Relaxed structures from a DFT study of the reaction Ge-H* + MoO2Cl2 → Ge-MoO2Cl* + HCl (ligand exchange on a hydrogen-ended surface) on Ge(111), with one H on each top Ge atom

They can include metastable forms and reference structures, such as a clean host or a free molecule. Learned potentials proposed many of the starting structures, and made any amorphous part.

A slab (Cl2Ge54H18MoO2), relaxed in r2SCAN+rVV10 with the first 27 atoms held:
77
Lattice="11.9997 0 0 -5.9999 10.3921 0 0 0 27.5" pbc="T T F"
H 0 0 6
H 4 0 6
H 8 0 6
H -2 3.464 6
H 2 3.464 6
H 6 3.464 6
H -4 6.928 6
H 0 6.928 6
H 4 6.928 6
Ge 0 0 7.541
Ge 4 0 7.541
Ge 8 0 7.541
Ge -2 3.464 7.541
Ge 2 3.464 7.541
Ge 6 3.464 7.541
Ge -4 6.928 7.541
Ge 0 6.928 7.541
Ge 4 6.928 7.541
Ge 0 2.309 8.358
Ge 4 2.309 8.358
Ge 8 2.309 8.358
Ge -2 5.773 8.358
Ge 2 5.773 8.358
Ge 6 5.773 8.358
Ge -4 9.237 8.358
Ge 0 9.237 8.358
Ge 4 9.237 8.358
Ge 0.002 2.308 10.793
Ge 4.004 2.31 10.793
Ge 8.001 2.308 10.792
Ge -1.999 5.769 10.794
Ge 2.005 5.77 10.795
Ge 6.002 5.776 10.799
Ge -4.002 9.235 10.796
Ge 0.004 9.233 10.788
Ge 4.005 9.235 10.796
Ge 6.003 1.148 11.6
Ge 2.006 1.154 11.606
Ge 10.002 1.154 11.607
Ge 0.004 4.617 11.611
Ge 4.006 4.617 11.619
Ge 8.001 4.616 11.615
Ge -1.996 8.081 11.601
Ge 2.004 8.08 11.606
Ge 6.003 8.082 11.634
Ge 6.006 1.145 14.034
Ge 2.006 1.155 14.042
Ge 10.004 1.154 14.044
Ge -1.99 8.081 14.037
Ge 2.007 8.079 14.044
Ge 0.006 4.615 14.051
Ge 4.011 4.615 14.063
Ge 8 4.608 14.057
Ge 6 8.09 14.086
Ge 0.007 0.018 14.842
Ge 6.006 3.441 14.837
Ge -1.993 3.46 14.833
Ge 2.008 3.46 14.834
Ge -3.985 6.924 14.817
Ge 0.007 6.926 14.828
Ge 3.998 6.924 14.846
Ge -1.994 10.388 14.823
Ge 2.006 10.387 14.825
H 0.012 0.071 16.378
H 6.014 3.382 16.372
H -1.989 3.455 16.375
H 2.004 3.452 16.376
H -3.92 6.926 16.36
H 0.004 6.93 16.371
H 3.95 6.929 16.385
H -1.988 10.383 16.365
H 2.003 10.388 16.367
O 6.004 5.576 17.81
O 6.026 8.274 17.87
Mo 6.396 6.902 18.761
Cl -3.428 6.871 19.343
Cl 5.123 6.871 20.613

A slab (Cl2Ge54H18MoO2), relaxed in r2SCAN+rVV10 with the first 27 atoms held:
77
Lattice="11.9997 0 0 -5.9999 10.3921 0 0 0 27.5" pbc="T T F"
H 0 0 6
H 4 0 6
H 8 0 6
H -2 3.464 6
H 2 3.464 6
H 6 3.464 6
H -4 6.928 6
H 0 6.928 6
H 4 6.928 6
Ge 0 0 7.541
Ge 4 0 7.541
Ge 8 0 7.541
Ge -2 3.464 7.541
Ge 2 3.464 7.541
Ge 6 3.464 7.541
Ge -4 6.928 7.541
Ge 0 6.928 7.541
Ge 4 6.928 7.541
Ge 0 2.309 8.358
Ge 4 2.309 8.358
Ge 8 2.309 8.358
Ge -2 5.773 8.358
Ge 2 5.773 8.358
Ge 6 5.773 8.358
Ge -4 9.237 8.358
Ge 0 9.237 8.358
Ge 4 9.237 8.358
Ge 0.002 2.312 10.795
Ge 4.001 2.308 10.793
Ge 8.003 2.309 10.793
Ge -1.998 5.772 10.799
Ge 1.998 5.77 10.795
Ge 6.002 5.77 10.795
Ge -3.996 9.236 10.795
Ge 0.001 9.234 10.793
Ge 4 9.238 10.787
Ge 2.002 1.153 11.611
Ge 6.004 1.151 11.601
Ge 10.004 1.152 11.603
Ge 0.001 4.618 11.626
Ge 4.001 4.616 11.61
Ge 8.003 4.616 11.622
Ge -1.996 8.08 11.622
Ge 2.005 8.08 11.601
Ge 6 8.082 11.598
Ge 6.007 1.149 14.035
Ge 10.003 1.151 14.038
Ge 4.001 4.614 14.049
Ge 2.006 8.082 14.035
Ge 5.992 8.087 14.033
Ge 2.003 1.154 14.05
Ge 0 4.618 14.073
Ge 8.004 4.602 14.068
Ge -1.985 8.084 14.069
Ge 4.009 0.007 14.832
Ge 5.996 3.45 14.831
Ge 10.006 3.447 14.848
Ge 2.005 3.46 14.84
Ge 0.021 6.931 14.845
Ge 4.003 6.925 14.825
Ge 7.995 6.929 14.795
Ge -5.996 10.39 14.828
Ge 2.007 10.387 14.822
H 7.932 6.966 16.342
H 4.03 0.032 16.371
H 5.984 3.417 16.371
H 10 3.388 16.384
H 2.019 3.453 16.382
H 4.006 6.934 16.367
H 0.075 6.968 16.381
H 2.007 10.386 16.364
H 6 10.382 16.37
O -1.962 5.772 17.596
Cl 6.962 5.299 18.559
Cl -3.176 8.635 18.578
Mo -3.066 6.385 18.706
O -2.441 6.027 20.218

A slab (ClGe54H17MoO2), relaxed in r2SCAN+rVV10 with the first 27 atoms held:
75
Lattice="11.9997 0 0 -5.9999 10.3921 0 0 0 27.5" pbc="T T F"
H 0 0 6
H 4 0 6
H 8 0 6
H -2 3.464 6
H 2 3.464 6
H 6 3.464 6
H -4 6.928 6
H 0 6.928 6
H 4 6.928 6
Ge 0 0 7.541
Ge 4 0 7.541
Ge 8 0 7.541
Ge -2 3.464 7.541
Ge 2 3.464 7.541
Ge 6 3.464 7.541
Ge -4 6.928 7.541
Ge 0 6.928 7.541
Ge 4 6.928 7.541
Ge 0 2.309 8.358
Ge 4 2.309 8.358
Ge 8 2.309 8.358
Ge -2 5.773 8.358
Ge 2 5.773 8.358
Ge 6 5.773 8.358
Ge -4 9.237 8.358
Ge 0 9.237 8.358
Ge 4 9.237 8.358
Ge 0.003 2.309 10.793
Ge 4.002 2.31 10.794
Ge 8.003 2.304 10.792
Ge -1.997 5.77 10.795
Ge 2.004 5.772 10.794
Ge 6.002 5.772 10.793
Ge -3.999 9.238 10.795
Ge 0.002 9.236 10.798
Ge 4 9.24 10.792
Ge 2.004 1.155 11.611
Ge 6.004 1.153 11.61
Ge 10.005 1.154 11.616
Ge 0.005 4.617 11.611
Ge 4.004 4.617 11.613
Ge 8.003 4.613 11.604
Ge -2.002 8.077 11.619
Ge 2.005 8.081 11.611
Ge 6 8.082 11.604
Ge 6.013 1.158 14.047
Ge 8.009 4.606 14.043
Ge 2.016 8.084 14.048
Ge 5.998 8.089 14.042
Ge 2.005 1.155 14.05
Ge 10.008 1.154 14.057
Ge 0.009 4.614 14.05
Ge 4.011 4.619 14.053
Ge -1.978 8.089 14.072
Ge 0.011 -0.001 14.843
Ge 4.01 0.014 14.838
Ge -1.989 3.465 14.843
Ge 2.012 3.463 14.835
Ge 6.008 3.463 14.844
Ge 0.024 6.92 14.839
Ge 4.011 6.924 14.843
Ge 7.993 6.919 14.843
Ge 2.009 10.39 14.838
H 4.017 0.03 16.378
H -1.993 3.469 16.382
H 2.01 3.46 16.376
H 6.013 3.457 16.381
H 0.043 6.914 16.378
H 4.011 6.929 16.381
H -5.985 10.38 16.382
H 2.006 10.386 16.378
Mo 7.948 6.894 17.429
O 7.849 5.252 17.801
O 6.481 7.643 17.789
Cl -2.244 7.932 18.303

A slab (ClGe54H17MoO2), relaxed in r2SCAN+rVV10 with the first 27 atoms held:
75
Lattice="11.9997 0 0 -5.9999 10.3921 0 0 0 27.5" pbc="T T F"
H 0 0 6
H 4 0 6
H 8 0 6
H -2 3.464 6
H 2 3.464 6
H 6 3.464 6
H -4 6.928 6
H 0 6.928 6
H 4 6.928 6
Ge 0 0 7.541
Ge 4 0 7.541
Ge 8 0 7.541
Ge -2 3.464 7.541
Ge 2 3.464 7.541
Ge 6 3.464 7.541
Ge -4 6.928 7.541
Ge 0 6.928 7.541
Ge 4 6.928 7.541
Ge 0 2.309 8.358
Ge 4 2.309 8.358
Ge 8 2.309 8.358
Ge -2 5.773 8.358
Ge 2 5.773 8.358
Ge 6 5.773 8.358
Ge -4 9.237 8.358
Ge 0 9.237 8.358
Ge 4 9.237 8.358
Ge 0.004 2.309 10.796
Ge 3.999 2.308 10.795
Ge 8.002 2.305 10.793
Ge -1.995 5.77 10.795
Ge 2.001 5.771 10.795
Ge 5.998 5.771 10.797
Ge -3.999 9.239 10.795
Ge 0.007 9.237 10.79
Ge 4 9.24 10.793
Ge 2.003 1.153 11.62
Ge 6.002 1.152 11.605
Ge 10.004 1.155 11.612
Ge 0.004 4.616 11.62
Ge 4.001 4.616 11.618
Ge 8.002 4.617 11.609
Ge -1.994 8.082 11.601
Ge 2.004 8.08 11.607
Ge 6.001 8.082 11.608
Ge 6.003 1.142 14.039
Ge 10.003 1.152 14.049
Ge -1.975 8.087 14.041
Ge 2.001 8.08 14.043
Ge 2.005 1.151 14.063
Ge 0.007 4.616 14.062
Ge 4.004 4.616 14.059
Ge 8.006 4.594 14.055
Ge 5.991 8.093 14.052
Ge 0.003 0.006 14.848
Ge 5.999 3.446 14.834
Ge -1.987 3.456 14.849
Ge 2.007 3.459 14.845
Ge -3.994 6.926 14.811
Ge 0.011 6.922 14.848
Ge 3.999 6.926 14.838
Ge -1.995 10.388 14.846
Ge 2.004 10.387 14.83
H 11.988 0.007 16.386
H 6.002 3.415 16.372
H 10.002 3.45 16.388
H 2.009 3.46 16.386
H 0.028 6.938 16.384
H 3.991 6.938 16.377
H -1.97 10.385 16.384
H 2.002 10.386 16.371
Mo -3.894 7.015 17.377
O -2.352 6.422 17.723
O -3.958 8.673 17.685
Cl 6.409 5.82 18.272

A slab (ClGe54H17MoO2), relaxed in r2SCAN+rVV10 with the first 27 atoms held:
75
Lattice="11.9997 0 0 -5.9999 10.3921 0 0 0 27.5" pbc="T T F"
H 0 0 6
H 4 0 6
H 8 0 6
H -2 3.464 6
H 2 3.464 6
H 6 3.464 6
H -4 6.928 6
H 0 6.928 6
H 4 6.928 6
Ge 0 0 7.541
Ge 4 0 7.541
Ge 8 0 7.541
Ge -2 3.464 7.541
Ge 2 3.464 7.541
Ge 6 3.464 7.541
Ge -4 6.928 7.541
Ge 0 6.928 7.541
Ge 4 6.928 7.541
Ge 0 2.309 8.358
Ge 4 2.309 8.358
Ge 8 2.309 8.358
Ge -2 5.773 8.358
Ge 2 5.773 8.358
Ge 6 5.773 8.358
Ge -4 9.237 8.358
Ge 0 9.237 8.358
Ge 4 9.237 8.358
Ge 0.004 2.308 10.795
Ge 4 2.309 10.796
Ge 8 2.304 10.793
Ge -1.995 5.77 10.796
Ge 2.003 5.77 10.795
Ge 5.999 5.77 10.796
Ge -3.998 9.239 10.795
Ge 0.004 9.239 10.793
Ge 3.998 9.238 10.79
Ge 2.004 1.153 11.619
Ge 6.001 1.154 11.612
Ge 10.004 1.152 11.606
Ge 0.005 4.615 11.617
Ge 4.003 4.615 11.62
Ge 8.004 4.615 11.607
Ge -1.995 8.08 11.607
Ge 2.003 8.08 11.605
Ge 6 8.082 11.6
Ge 10.006 1.145 14.041
Ge 6.005 1.151 14.05
Ge 2.011 8.082 14.04
Ge 5.985 8.091 14.04
Ge 2.003 1.152 14.062
Ge 0.006 4.615 14.058
Ge 4.004 4.616 14.062
Ge 8.002 4.594 14.052
Ge -1.978 8.093 14.053
Ge 0.005 0 14.847
Ge 4.007 0.005 14.848
Ge -1.989 3.449 14.834
Ge 2.006 3.46 14.844
Ge 5.999 3.455 14.849
Ge -3.995 6.925 14.801
Ge 0.019 6.926 14.834
Ge 4.002 6.923 14.845
Ge 2.007 10.387 14.829
H 4.022 0 16.386
H 11.984 -0.001 16.383
H 6.011 3.444 16.387
H 10.008 3.425 16.373
H 2.005 3.461 16.385
H 0.039 6.939 16.373
H 3.992 6.94 16.382
H 2.014 10.384 16.37
Mo 7.911 6.975 17.372
O 6.434 6.23 17.701
O -4.195 8.625 17.705
Cl -2.291 5.945 18.273

A slab (ClGe54H17MoO2), relaxed in r2SCAN+rVV10 with the first 27 atoms held:
75
Lattice="11.9997 0 0 -5.9999 10.3921 0 0 0 27.5" pbc="T T F"
H 0 0 6
H 4 0 6
H 8 0 6
H -2 3.464 6
H 2 3.464 6
H 6 3.464 6
H -4 6.928 6
H 0 6.928 6
H 4 6.928 6
Ge 0 0 7.541
Ge 4 0 7.541
Ge 8 0 7.541
Ge -2 3.464 7.541
Ge 2 3.464 7.541
Ge 6 3.464 7.541
Ge -4 6.928 7.541
Ge 0 6.928 7.541
Ge 4 6.928 7.541
Ge 0 2.309 8.358
Ge 4 2.309 8.358
Ge 8 2.309 8.358
Ge -2 5.773 8.358
Ge 2 5.773 8.358
Ge 6 5.773 8.358
Ge -4 9.237 8.358
Ge 0 9.237 8.358
Ge 4 9.237 8.358
Ge 0.004 2.308 10.795
Ge 4 2.309 10.796
Ge 8 2.305 10.794
Ge -1.994 5.77 10.797
Ge 2.003 5.771 10.794
Ge 6 5.771 10.795
Ge -3.998 9.239 10.796
Ge 0.004 9.239 10.793
Ge 3.998 9.238 10.79
Ge 2.004 1.153 11.621
Ge 6.001 1.154 11.614
Ge 10.003 1.152 11.605
Ge 0.006 4.615 11.619
Ge 4.003 4.616 11.617
Ge 8.004 4.617 11.609
Ge -1.995 8.08 11.606
Ge 2.003 8.08 11.607
Ge 6.001 8.082 11.602
Ge 10.004 1.145 14.039
Ge -1.982 8.088 14.05
Ge 2.009 8.082 14.042
Ge 5.986 8.09 14.042
Ge 6.002 1.149 14.052
Ge 2.004 1.151 14.063
Ge 0.008 4.613 14.06
Ge 4.005 4.618 14.057
Ge 8.002 4.593 14.055
Ge 0.004 0 14.844
Ge -1.988 3.447 14.836
Ge 2.011 3.461 14.845
Ge 5.998 3.455 14.847
Ge -3.996 6.923 14.81
Ge 0.015 6.924 14.836
Ge 4.001 6.923 14.845
Ge 2.006 10.388 14.83
Ge 4.005 -0.001 14.851
H 11.983 -0.001 16.381
H 6.006 3.45 16.386
H 10.011 3.421 16.374
H 2.022 3.465 16.386
H 0.03 6.939 16.376
H 3.989 6.935 16.381
H -1.98 10.385 16.389
H 2.014 10.385 16.371
Mo 7.919 7.013 17.379
O 6.395 6.382 17.734
O -4.063 8.675 17.675
Cl -2.354 5.876 18.287
